Relaxed crystal structures

BaMgTe2 (R-3m), relaxed in r2SCAN+rVV10:
{"group": "R-3m", "cell": {"a": 4.559, "c": 22.596}, "sites": [["Ba", "3a", 0, 0, 0], ["Mg", "3b", 0, 0, 0.5], ["Te", "6c", 0, 0, 0.2356]]}

LaInTe2 (R-3m), relaxed in r2SCAN+rVV10:
{"group": "R-3m", "cell": {"a": 4.586, "c": 24.049}, "sites": [["In", "3a", 0, 0, 0], ["La", "3b", 0, 0, 0.5], ["Te", "6c", 0, 0, 0.2437]]}
